Relaxed surfaces of Zr4RhCu (P4/mmm)

Miller indices refer to the conventional cell with roughly a = 3.3 Å, c = 10.9 Å. A slab's termination, or an adsorbate's site, needn't be the most stable one. Unless it was free, the lattice is the bulk crystal's, which may come from another functional.

A (001) slab (2 Cu, 2 Rh and 8 Zr atoms), relaxed in r2SCAN:
12
Lattice="4.6256 0 0 0 4.6256 0 0 0 25.874" pbc="T T F"
Rh 0 0 7.909
Zr 2.313 0 9.153
Zr 0 2.313 9.153
Zr 0 0 11.212
Zr 2.313 2.313 11.257
Cu 2.313 0 12.937
Cu 0 2.313 12.937
Zr 0 0 14.617
Zr 2.313 2.313 14.662
Zr 2.313 0 16.721
Zr 0 2.313 16.721
Rh 2.313 2.313 17.965

A (001) slab with H added as an adsorbate (4 Cu, 1 H, 4 Rh and 16 Zr atoms), relaxed in r2SCAN with the first 14 atoms held:
25
Lattice="4.6256 4.6256 0 -4.6256 4.6256 0 0 0 25.874" pbc="T T F"
Rh 0 0 6.659
Rh 0 4.626 6.659
Zr 0 2.313 7.903
Zr -2.313 4.626 7.903
Zr 2.313 4.626 7.903
Zr 0 6.938 7.903
Zr 0 0 9.962
Zr -2.313 2.313 10.007
Zr 2.313 2.313 10.007
Zr 0 4.626 9.962
Cu 0 2.313 11.687
Cu -2.313 4.626 11.687
Cu 2.313 4.626 11.687
Cu 0 6.938 11.687
Zr 0 0 13.381
Zr -2.313 2.313 13.407
Zr 2.313 2.313 13.407
Zr 0 4.626 13.381
H 0 0 15.425
Zr 0 2.323 15.486
Zr -2.303 4.626 15.486
Zr 2.303 4.626 15.486
Zr 0 6.928 15.486
Rh -2.313 2.313 16.738
Rh 2.313 2.313 16.738
